Relaxed structures: amorphous Pb45Nb27Zr20Bi8 oxide

A learned potential made each cell by melting and quenching, and DFT then relaxed it at 0 K.

A cell of the glass, with its volume free (Bi3Nb11O63Pb17Zr7), relaxed in r2SCAN+rVV10:
101
Lattice="12.4096 0 0 0 12.4096 0 0 0 12.4096" pbc="T T T"
O 6.42 1.524 0.084
O 9.775 9.723 0.149
O 2.673 7.675 0.171
Pb 9.43 6.711 0.454
O 11.352 3.201 0.561
Pb 12.312 0.25 0.839
O 3.704 12.321 0.813
Zr 6.591 3.497 0.901
Zr 11.778 9.251 0.854
Bi 0.973 4.081 1.092
O 3.163 5.068 1.058
Pb 6.253 8.78 1.07
O 9.87 1.011 1.386
O 4.656 2.667 1.405
Nb 9.757 2.898 1.354
Pb 7.88 0.088 1.528
O 4.721 7.208 1.576
O 7.637 7.184 1.752
O 9.253 4.898 1.874
Nb 2.935 8.096 1.985
O 1.053 8.655 2.045
O 10.737 7.772 2.067
O 11.408 10.872 2.245
O 3.735 9.719 2.349
O 7.687 2.33 2.41
O 6.305 4.613 2.616
O 12.339 5.155 2.638
O 1.241 12.212 2.76
Pb 3.433 11.898 2.944
Pb 4.075 4.285 3.231
O 10.306 3.13 3.35
Zr 10.49 5.189 3.45
O 2.7 6.752 3.356
Zr 7.067 6.397 3.588
Pb 9.455 9.002 3.566
Pb 0.348 7.363 3.83
Nb 12.294 11.38 3.904
O 6.834 8.449 4.038
O 9.175 6.799 4.128
Nb 7.325 3.012 4.206
O 5.093 6.187 4.417
O 11.138 0.199 4.552
O 11.773 9.575 4.581
O 7.958 4.727 4.712
O 5.628 2.857 4.762
O 2.313 8.673 4.986
Nb 3.594 7.21 5.171
O 8.333 1.891 5.264
O 1.236 11.151 5.31
Pb 10.521 2.221 5.42
O 10.656 5.079 5.465
Zr 6.862 8.733 6.018
Pb 3.532 10.582 6.05
O 7.059 6.67 6.09
O 4.747 8.384 6.204
O 8.953 8.477 6.205
O 2.879 6.068 6.333
Zr 9.207 6.276 6.293
Nb 0.551 9.464 6.342
O 0.178 7.646 6.418
O 6.434 10.657 6.549
Bi 6.108 5.13 7.147
Pb 0.14 5.654 7.402
O 11.689 10.238 7.39
Pb 9.493 10.473 7.411
O 2.051 9.7 7.519
O 8.144 4.883 7.645
O 10.389 6.366 7.925
O 4.507 11.81 8.126
O 7.058 8.867 8.261
Nb 6.007 10.682 8.431
Pb 3.082 7.697 8.579
O 5.672 6.468 8.738
O 0.942 6.717 9.149
O 7.338 11.563 9.323
Bi 3.325 0.859 9.36
Pb 9.41 5.164 9.509
O 5.013 9.434 9.538
O 9.893 10.236 9.632
Nb 6.532 7.758 9.856
Pb 0.46 10.371 9.94
O 8.074 6.816 10.138
O 2.102 8.863 10.34
O 2.405 11.692 10.258
Pb 7.351 1.278 10.409
O 5.039 0.702 10.596
O 3.204 6.002 10.741
Zr 1.201 6.996 11.085
O 7.367 9.278 11.082
Nb 8.836 10.393 11.106
O 2.958 2.116 11.406
Pb 3.649 10.093 11.361
O 5.483 7.527 11.475
O 12.045 8.116 11.667
O 8.418 12.156 11.711
O 5.65 4.752 12.055
O 0.504 5.396 12.05
O 0.288 10.757 12.231
Nb 4.238 6.037 12.253
Nb 4.332 1.426 12.394
O 8.447 3.241 12.399

A cell of the glass, with its volume free (Bi3Nb9O60Pb17Zr8), relaxed in r2SCAN+rVV10:
97
Lattice="11.845 0 0 0 11.845 0 0 0 11.845" pbc="T T T"
Pb 9.332 2.765 0.029
O 1.539 11.556 0.045
O 9.286 11.046 0.133
Pb 6.965 8.521 0.177
Zr 11.387 0.104 0.402
Pb 3.786 5.899 0.358
Zr 2.241 1.651 0.542
O 8.02 4.605 0.506
O 8.995 7.484 0.553
O 7.416 1.721 0.883
O 6.217 11.324 0.925
Nb 10.242 8.918 1.212
O 10.56 3.877 1.659
Zr 8.12 11.772 1.676
O 9.924 1.117 1.815
O 11.315 10.431 1.819
O 4.297 8.322 1.852
Pb 9.114 5.831 2.142
O 8.593 9.711 2.147
O 0.82 1.043 2.167
O 3.208 2.327 2.224
Pb 4.46 10.698 2.311
O 5.06 5.668 2.359
O 10.981 7.751 2.442
Pb 5.964 3.647 2.819
O 7.144 7.639 2.846
Bi 11.197 2.346 3.024
Nb 5.293 7.389 3.081
Pb 1.022 10.707 3.528
O 7.664 11.675 3.675
O 5.635 9.545 3.936
O 5.115 0.828 3.996
Zr 3.374 2.07 4.136
Zr 7.811 9.339 4.062
O 7.293 4.923 4.236
O 4.57 3.602 4.629
O 9.695 9.372 4.718
O 11.589 0.301 4.808
O 4.662 7.017 4.828
Pb 10.85 7.446 4.78
O 2.37 0.406 4.879
Nb 6.459 0.154 5.223
O 1.699 2.891 5.154
O 1.446 6.812 5.35
O 7.671 7.693 5.454
O 2.896 9.427 5.639
Nb 7.498 5.891 5.783
Pb 9.162 3.001 5.937
O 7.305 10.439 5.858
Nb 0.975 1.149 6.013
O 0.124 9.2 5.987
Pb 3.917 5.28 6.05
Pb 5.029 8.986 6.228
O 7.042 1.478 6.389
O 9.153 5.281 6.36
O 4.908 11.463 6.364
O 11.38 2.49 6.517
Nb 1.775 8.22 6.46
Bi 10.361 10.59 6.553
Pb 0.638 4.479 6.68
O 6.019 5.609 6.917
O 2.639 1.521 7.345
O 0.332 0.076 7.479
O 3.272 7.402 7.505
Nb 3.986 0.34 7.839
O 8.797 2.93 8.061
O 9.101 0.291 8.31
O 0.947 7.907 8.318
O 10.116 9.549 8.44
Zr 7.475 1.548 8.529
O 3.286 10.82 8.734
O 5.313 1.221 8.838
Pb 11.017 1.657 8.841
O 1.253 3.923 8.801
Pb 5.815 7.02 8.957
O 7.263 5.363 9.379
Nb 2.382 7.101 9.38
Pb 3.6 3.47 9.532
O 3.875 5.783 9.503
Pb 10.033 7.635 9.699
Pb 1.253 10.242 9.903
Zr 9.107 10.745 9.897
O 7.314 0.065 10.117
O 8.173 8.934 10.112
O 11.007 11.636 10.248
O 6.995 2.728 10.251
O 3.012 8.43 10.372
O 1.278 6.208 10.634
Bi 0.407 4.244 10.736
Nb 6.716 4.665 10.987
Zr 6.009 1.102 11.331
O 11.016 8.945 11.319
O 5.943 6.454 11.393
O 4.016 1.188 11.487
O 2.285 3.584 11.454
O 5.035 3.957 11.525
O 0.227 2 11.658

A cell of the glass, with its volume free (Bi3Nb11O63Pb17Zr7), relaxed in r2SCAN+rVV10:
101
Lattice="12.0334 0 0 0 12.0334 0 0 0 12.0334" pbc="T T T"
Pb 3.048 9.826 0.053
O 7.021 1.037 0.16
Pb 11.207 4.052 0.164
O 0.527 2 0.303
Pb 2.744 2.129 0.27
O 4.722 7.555 0.314
O 5.376 10.372 0.639
O 7.597 7.592 1.142
Pb 8.035 2.844 1.396
O 10.185 2.421 1.461
O 9.564 6.026 1.461
Zr 6.181 11.944 1.834
Bi 5.854 8.705 1.971
Zr 11.882 1.418 2.19
O 7.385 10.278 2.223
O 2.387 10.545 2.192
O 4.653 1.204 2.405
O 11.341 11.572 2.498
O 1.944 1.459 2.578
O 9.702 8.815 2.634
O 7.699 0.873 2.828
Nb 8.95 7.152 2.797
Pb 4.425 3.406 2.965
Pb 0.52 9.796 3.075
Zr 3.086 12.022 3.328
O 5.002 10.879 3.378
O 7.27 6.6 3.601
Pb 8.934 10.637 3.685
O 6.428 3.365 3.898
O 11.737 2.034 4.112
O 9.887 6.801 4.451
O 1.409 11.298 4.68
Pb 8.076 1.892 4.79
Zr 6.679 5.157 4.931
O 4.473 4.94 5.034
O 11.376 4.598 5.204
O 3.686 0.334 5.296
O 8.52 4.504 5.284
O 7.458 9.331 5.338
Pb 11.463 0.231 5.398
Pb 1.192 3.311 5.439
Bi 5.42 10.769 5.529
O 6.595 0.507 5.834
Nb 10.031 5.533 5.891
O 6.015 6.784 6.197
Pb 4.958 2.007 6.532
Pb 0.457 8.432 6.478
O 0.979 1.288 6.718
Nb 7.172 8.21 6.79
Zr 2.272 11.598 6.768
O 6.228 4.348 6.876
Nb 4.449 5.413 6.902
O 10.389 8.994 7.036
O 3.113 9.814 6.95
O 8.534 6.816 7.172
O 3.465 6.959 7.156
O 0.44 10.667 7.221
O 11.184 6.46 7.256
O 3.154 4.08 7.399
O 5.646 9.127 7.427
O 0.413 3.685 7.601
O 9.725 4.411 7.717
O 3.865 0.548 7.854
Pb 9.369 10.985 7.952
Zr 3.896 8.57 8.401
O 8.077 9.053 8.371
Zr 9.878 7.77 8.564
Nb 11.331 4.781 8.675
Pb 7.547 4.489 8.781
O 0.928 8.553 8.778
Bi 0.529 1.753 8.93
O 4.711 5.209 8.968
O 1.87 11.782 9.015
O 7.542 2.197 9.142
Nb 0.422 10.386 9.291
Nb 2.911 4.38 9.391
O 1.327 5.351 9.396
O 11.183 11.945 9.442
O 5.598 7.652 9.529
O 5.912 11.439 9.496
O 10.503 9.533 9.648
Nb 3.964 0.007 9.714
O 2.475 2.61 9.793
O 10.96 6.368 9.772
O 3.851 10.106 9.767
O 11.172 3.452 9.986
O 3.148 7.408 10.019
O 8.386 11.63 10.144
Nb 6.908 0.906 10.258
O 5.039 1.541 10.259
O 8.6 7.263 10.401
Pb 6.899 9.407 10.404
Pb 0.938 7.274 10.694
Nb 4.72 6.518 10.825
O 3.512 4.941 11.143
O 0.767 10.152 11.072
O 3.122 0.063 11.449
O 6.447 5.652 11.422
Pb 10.197 11.102 11.386
O 8.933 4.488 11.522
Nb 8.206 6.191 11.827

A cell of the glass, with its volume free (Bi3Nb9O60Pb17Zr8), relaxed in r2SCAN+rVV10:
97
Lattice="11.5487 0 0 0 11.5487 0 0 0 11.5487" pbc="T T T"
Nb 5.19 0.556 0.077
O 7.224 0.714 0.109
O 3.395 1.262 0.198
O 9.802 10.774 0.445
O 7.374 3.455 0.477
O 5.829 8.134 0.775
Pb 10.121 7.028 1.198
O 9.71 4.807 1.258
O 0.859 11.074 1.345
O 9.76 2.074 1.36
Pb 2.695 9.391 1.418
Pb 2.902 5.478 1.562
Zr 8.644 0.311 1.652
O 5.106 0.426 2.032
Nb 8.583 3.51 1.963
O 1.75 7.305 2.092
O 7.526 10.153 2.379
Nb 6.211 8.271 2.569
O 0.876 3.954 2.661
Pb 2.885 1.31 2.806
O 7.621 1.826 2.82
O 7.938 7.55 3.024
O 7.34 4.617 3.059
Zr 0.264 11.021 3.231
O 5.142 6.901 3.263
O 11.173 9.029 3.382
O 2.307 10.484 3.432
O 9.788 11.457 3.361
O 10.765 6.217 3.632
Pb 5.566 3.426 3.676
O 5.266 9.515 3.702
O 9.668 3.746 3.889
Zr 0.914 7.518 3.937
Bi 6.031 11.503 3.868
O 0.783 1.256 4.124
Nb 11.521 4.417 4.123
Pb 9.038 9.436 4.122
O 2.951 7.926 4.541
Pb 8.494 5.848 4.587
O 4.197 0.685 4.72
O 1.41 5.631 4.853
Pb 8.633 1.952 5.128
O 4.828 5.014 5.068
Nb 4.329 6.83 5.216
Pb 3.012 10.275 5.537
O 6.446 2.704 5.648
O 0.665 10.798 5.63
O 0.206 3.119 5.652
O 0.698 8.114 5.899
Nb 0.535 1.141 6.093
Pb 2.93 3.747 6.108
O 5.656 7.609 6.224
O 10.831 5.39 6.324
O 10.181 0.498 6.629
O 3.215 6.219 6.722
O 2.193 1.219 6.813
Zr 1.086 6.459 6.946
O 9.243 3.124 7.124
Pb 10.853 9.539 7.231
Pb 5.361 1.598 7.267
Pb 7.326 8.713 7.279
Nb 10.879 3.916 7.526
Bi 6.265 5.109 7.709
O 1.42 4.527 7.809
O 11.483 2.077 8.044
O 4.319 3.727 7.983
O 8.058 6.699 7.963
O 11.125 7.212 8.209
Nb 9.61 1.169 8.407
O 7.689 1.251 8.376
O 2.007 7 8.886
O 0.661 9.699 9.022
O 10.34 4.676 9.156
Zr 3.098 5.174 9.247
O 5.054 6.08 9.161
O 6.466 8.875 9.206
O 9.987 11.165 9.279
O 7.107 4.216 9.45
Zr 9.453 6.512 9.408
Bi 2.553 1.623 9.786
Nb 0.568 7.845 9.892
O 9.469 2.244 10.035
Pb 4.451 8.344 9.956
O 5.436 1.76 10.084
O 10.024 8.428 10.061
Zr 7.401 2.36 10.232
O 2.355 3.619 10.311
O 0.674 1.024 10.583
O 11.388 6.401 10.861
O 4.872 10.498 10.949
Zr 11.458 10.744 10.894
Pb 7.898 9.221 10.973
O 3.276 6.088 11.063
O 8.253 6.688 11.051
Pb 11.207 3.243 11.322
Pb 6.332 5.55 11.355
O 0.97 8.964 11.386

A cell of the glass, with its volume free (Bi3Nb11O63Pb17Zr7), relaxed in r2SCAN+rVV10:
101
Lattice="11.835 0 0 0 11.835 0 0 0 11.835" pbc="T T T"
O 5.457 10.22 0.09
Zr 11.121 4.271 0.22
O 0.402 9.179 0.217
O 9.373 2.959 0.444
O 9.73 10.772 0.484
Pb 5.221 3.205 0.615
O 7.154 4.58 0.597
Nb 10.294 9.077 0.746
Pb 7.343 11.651 0.65
O 2.773 10.621 0.808
O 0.784 3.404 1.04
O 8.803 8.076 1.536
Pb 2.031 1.688 1.557
Nb 8.493 3.888 1.893
O 10.019 5.013 1.911
Zr 1.162 9.863 2.064
O 2.406 8.197 2.177
O 0.736 0.032 2.417
Pb 4.623 9.105 2.449
O 6.649 2.865 2.502
O 11.138 9.146 2.523
Bi 5.691 5.368 2.974
O 7.768 5.346 3.198
O 6.868 0.081 3.323
O 8.989 2.621 3.317
O 2.769 3.063 3.319
Pb 1.887 6.254 3.44
O 5.705 7.406 3.466
Pb 9.175 7.391 3.612
O 0.007 2.552 3.931
Nb 7.211 1.86 4.101
O 1.764 10.057 4.191
Pb 11.318 0.378 4.278
Pb 3.759 0.195 4.46
O 8.126 9.338 4.63
O 5.221 10.138 4.582
O 0.378 7.44 4.701
Nb 1.706 2.993 4.806
Pb 10.294 3.999 4.766
O 5.471 1.802 4.876
Nb 7.024 10.727 4.941
O 5.038 5.178 4.995
O 3.038 7.492 5.022
O 8.247 0.525 5.309
O 1.172 4.668 5.363
Nb 1.476 8.722 5.436
O 1.337 1.054 5.578
O 7.666 2.961 5.651
Bi 5.191 7.2 5.74
O 3.116 2.646 6.099
O 7.447 6.467 6.278
O 10.482 2.444 6.443
Pb 5.245 3.394 6.502
O 0.095 9.466 6.647
O 3.533 11.623 6.651
O 6.628 10.814 6.793
Zr 8.649 1.737 7.042
O 2.405 8.838 7.198
Nb 2.247 1.128 7.349
Bi 9.722 9.402 7.381
Pb 1.829 6.024 7.556
O 9.008 4.282 7.699
O 4.527 6.239 7.692
Pb 4.495 9.849 7.681
O 9.016 11.576 7.727
Nb 8.228 5.959 7.823
O 1.115 2.665 8.017
O 9.59 7.225 8.222
O 6.895 1.498 8.259
Zr 11.063 3.393 8.29
O 11.588 5.343 8.367
O 1.325 11.734 8.419
O 3.635 1.8 8.521
Zr 1.096 9.665 8.568
Nb 7.387 11.08 8.736
O 7.781 9.309 8.758
O 9.636 2.031 8.918
O 10.924 9.971 9.03
O 6.879 5.783 9.111
O 0.874 7.76 9.343
Nb 4.762 5.527 9.45
O 5.486 11.302 9.372
O 2.833 5.137 9.479
Zr 5.327 1.577 9.583
O 2.934 9.868 9.794
Zr 10.972 6.705 9.856
O 5.185 3.686 9.953
Pb 10.479 0.176 10.229
Pb 2.047 3.104 10.188
O 11.563 3.286 10.288
Pb 8.128 3.387 10.295
O 8.195 11.694 10.319
O 9.55 5.361 10.608
O 4.816 6.634 10.845
O 3.874 0.856 11.045
O 9.912 8.084 10.954
Nb 3.882 10.839 11.173
O 6.407 1.701 11.392
Pb 7.83 6.867 11.444
Pb 2.051 7.487 11.436
O 0.223 6.031 11.486

A cell of the glass, with its volume free (Bi3Nb11O65Pb17Zr8), relaxed in r2SCAN+rVV10:
104
Lattice="12.0298 0 0 0 12.0298 0 0 0 12.0298" pbc="T T T"
Nb 6.994 3.298 0.152
O 5.163 2.957 0.328
Pb 5.147 6.505 0.325
O 0.079 10.902 0.361
Pb 8.067 11.949 0.507
Nb 11.613 0.828 0.557
O 2.828 4.231 0.773
Bi 0.612 7.167 0.802
Pb 0.284 3.818 1.216
O 10.501 6.442 1.208
Pb 2.856 0.067 1.328
O 7.797 2.432 1.553
O 1.03 1.406 1.655
O 7.834 8.073 1.685
O 4.651 8.632 1.664
O 10.27 0.822 1.793
O 6.453 10.966 1.852
Nb 4.072 3.545 1.959
Nb 6.36 9.131 2.096
O 10.04 3.951 2.49
O 5.656 4.507 2.466
Pb 10.757 9.699 2.511
O 3.786 1.777 2.557
Nb 10.092 5.812 2.911
Zr 8.979 2.397 3.341
Pb 3 7.793 3.28
O 2.119 11.53 3.407
O 8.1 0.556 3.509
O 8.291 6.116 3.502
O 3.162 4.196 3.609
O 10.278 7.743 3.589
O 0.675 8.684 3.763
O 8.937 9.992 3.93
O 11.592 5.632 4.022
O 6.421 8.953 3.966
Zr 6.515 5.22 4.222
Pb 6.195 11.785 4.208
O 4.713 6.434 4.347
O 11.447 11.031 4.268
Pb 2.092 1.669 4.4
O 7.76 3.548 4.509
Zr 8.5 8.107 4.615
O 10.15 1.631 4.743
Nb 1.322 10.349 4.681
O 2.987 9.4 4.9
Zr 9.566 11.754 4.871
O 2.075 6.453 5.124
Nb 3.437 5.162 5.281
Zr 11.799 7.317 5.254
O 5.344 4.214 5.562
O 7.098 6.701 5.656
O 7.687 11.738 5.944
O 9.902 7.414 5.985
O 3.828 1.342 6.09
Pb 5.494 8.21 6.088
O 1.351 11.591 6.179
O 2.589 3.757 6.317
O 0.369 9.205 6.28
O 7.855 9.083 6.424
Pb 6.915 2.949 6.646
O 10.002 11.042 6.87
O 3.994 6.029 7.089
O 0.342 6.687 7.128
Pb 2.346 7.763 7.31
Pb 3.766 10.9 7.361
Nb 3.389 2.479 7.516
Zr 11.941 10.732 7.545
Nb 8.125 10.667 7.553
Pb 8.399 6.941 7.758
O 7.228 4.775 7.929
O 6.185 10.886 8.058
O 4.802 3.393 8.267
Zr 5.44 5.539 8.426
O 11.857 0.597 8.525
O 6.18 7.464 8.478
O 1.783 2.529 8.603
O 8.333 0.32 8.717
O 3.52 0.734 8.7
O 1.664 10.807 8.83
O 8.153 9.432 9.031
Pb 11.554 7.041 9.199
O 11.165 9.662 9.155
Nb 1.585 0.718 9.306
O 4.22 9.394 9.288
Bi 6.34 0.721 9.449
Pb 9.991 1.796 9.501
O 1.767 7.264 9.496
Zr 6.187 9.306 9.744
O 4.678 5.651 10.249
Bi 2.445 5.346 10.583
Pb 2.549 9.177 10.7
O 7.573 2.159 10.789
O 6.414 11.178 10.82
O 10.45 0.064 10.912
Nb 10.916 10.178 11.014
O 1.475 0.787 11.088
O 6.345 8.261 11.431
O 11.864 8.445 11.365
O 0.41 5.534 11.528
O 11.305 2.489 11.716
Pb 8.566 7.313 11.737
O 9.365 9.717 11.826
O 2.768 6.981 11.934
O 7.426 5.065 11.954
